Relaxed structures: P6/mmm NdGa2(10-11) on P6/mmm YGa2(10-11)

1 cell of NdGa2(10-11) on 1 of YGa2(10-11), with [1-210] along [1-210]; the film is strained by −1.6% and −3.1% in the plane and +1.7% along its normal. The learned potential PET-MAD placed the film on the substrate, for up to three pairs of terminations. DFT then relaxed up to 6 Å on each side of the interface, with the rest of the substrate held and the rest of the film rigid, and the same atoms of each slab alone.

The interface (20 Ga, 5 Nd and 5 Y atoms), relaxed in r2SCAN+rVV10:
30
Lattice="4.1638 0 0 2.0819 5.4681 0 0 0 40.32" pbc="T T F"
Ga 2.072 3.343 7.248
Y 4.153 1.321 7.647
Ga 4.154 4.479 7.898
Ga 2.078 0.596 9.832
Y 2.082 3.807 10.334
Ga 4.16 1.441 10.759
Ga 4.164 3.05 12.548
Y 2.082 0.712 13
Ga 2.082 3.843 13.452
Ga 2.082 5.413 15.28
Y 4.163 3.094 15.722
Ga 2.083 0.778 16.159
Ga 2.084 2.322 18.004
Y 4.166 0.011 18.46
Ga 4.167 3.171 18.877
Ga 4.167 4.705 20.74
Nd 2.086 2.355 21.235
Ga 4.169 0.025 21.686
Ga 4.169 1.552 23.576
Nd 4.171 4.676 24.047
Ga 2.089 2.341 24.519
Ga 2.089 3.872 26.4
Nd 4.171 1.524 26.876
Ga 4.171 4.644 27.352
Ga 2.086 0.745 29.269
Nd 2.095 3.813 29.687
Ga 4.168 1.371 30.42
Ga 4.172 3.233 32.087
Nd 2.088 0.849 32.74
Ga 2.089 4.187 32.963

The slab of P6/mmm YGa2(10-11) alone (10 Ga and 5 Y atoms), relaxed in r2SCAN+rVV10:
15
Lattice="4.1638 0 0 2.0819 5.4681 0 0 0 25.6" pbc="T T F"
Ga 2.072 3.343 7.045
Y 4.153 1.321 7.444
Ga 4.154 4.479 7.696
Ga 2.078 0.596 9.629
Y 2.082 3.807 10.131
Ga 4.16 1.441 10.556
Ga 4.164 3.05 12.346
Y 2.082 0.712 12.797
Ga 2.082 3.843 13.249
Ga 0.002 0.005 15.021
Y 4.166 3.055 15.5
Ga 2.085 0.735 16.028
Ga 2.086 2.383 17.879
Y 4.166 0.032 18.193
Ga 4.165 3.455 18.615

The strained slab of P6/mmm NdGa2(10-11) alone (10 Ga and 5 Nd atoms), relaxed in r2SCAN+rVV10:
15
Lattice="4.1638 0 0 2.0819 5.4681 0 0 0 25.6" pbc="T T F"
Ga 4.171 4.337 6.812
Nd 2.087 2.224 7.139
Ga 2.088 5.321 7.656
Ga 4.175 1.569 9.437
Nd 4.172 4.668 10.013
Ga 2.092 2.271 10.485
Ga 2.093 3.86 12.325
Nd 4.175 1.512 12.801
Ga 4.174 4.632 13.278
Ga 2.09 0.733 15.194
Nd 2.099 3.801 15.612
Ga 4.171 1.359 16.345
Ga 4.175 3.221 18.012
Nd 2.092 0.837 18.666
Ga 2.093 4.175 18.888
